Monoclinic CaMg2In2N4 from first principles

CaMg2In2N4 was built from CaMg2Al2N4 (Cm; itself a constructed crystal) by replacing Al by In.

How was it computed?
We optimised the atoms and lattice with plane-wave r2SCAN in our DFT code, keeping the symmetry. We then ran G0W0@r2SCAN (VASP) on the result. For comparison we relaxed it with PBEsol (our DFT code).

Computing times, on virtual CPUs of a shared AMD EPYC server
Method | k-points | One run
r2SCAN (our DFT code) | 9×9×9 | 2.6 min on 2 CPUs
PBEsol (our DFT code) | 9×9×9 | 2.4 min on 1 CPU
r2SCAN+D3(BJ) (our DFT code) | 9×9×9 | 8.1 min on 2 CPUs
HSEsol (our DFT code) | 5×5×5 | 2.3 min on 2 CPUs
HSE06 (VASP) | 5×5×5 | not given
G0W0@r2SCAN (VASP) | 4×4×4 | not given
evGW0@r2SCAN (VASP) | 3×3×3 | not given
One run is the wall time to compute the 9-atom cell from scratch, at fixed geometry with those k-points, plus any analysis of its bands, orbitals and charges, which differs between methods.

The G0W0@r2SCAN gap is rough, as its basis and k-mesh aren't fully converged.

What does the calculation predict?
Property | Method and value
Band gap (eV) | r2SCAN gives 1.05, G0W0@r2SCAN gives 1.57, PBEsol gives 0.66
Formation energy (eV/atom) | r2SCAN gives −0.539, PBEsol gives −0.439
Volume per atom (Å³) | r2SCAN gives 14.40, PBEsol gives 14.31
Bulk modulus (GPa) | PBEsol gives 104

In r2SCAN the gap is direct; the valence edge is mainly N p. The self-consistent evGW0@r2SCAN in the program VASP gives a band gap of 1.57 eV.

What is known of its stability?
At 0 K, r2SCAN finds no imaginary vibration at the zone centre.

Where are the atoms?
The crystal is monoclinic (Cm). Its primitive cell in JSON:
{"lattice_angstrom": [[0.0, -3.4953, 0.0], [-5.8147, 1.7477, -0.0709], [-0.2279, 1.7477, -6.3815]], "species": ["N", "N", "N", "N", "Mg", "Mg", "In", "In", "Ca"], "fractional": [[0.2117, 0.8065, 0.6169], [0.4468, 0.7353, 0.1584], [0.6316, 0.3435, 0.9197], [0.8119, 0.2098, 0.414], [0.2154, 0.5736, 0.8572], [0.6548, 0.8389, 0.4706], [0.4045, 0.1817, 0.6274], [0.878, 0.5222, 0.2339], [0.0802, 0.0648, 0.0957]]}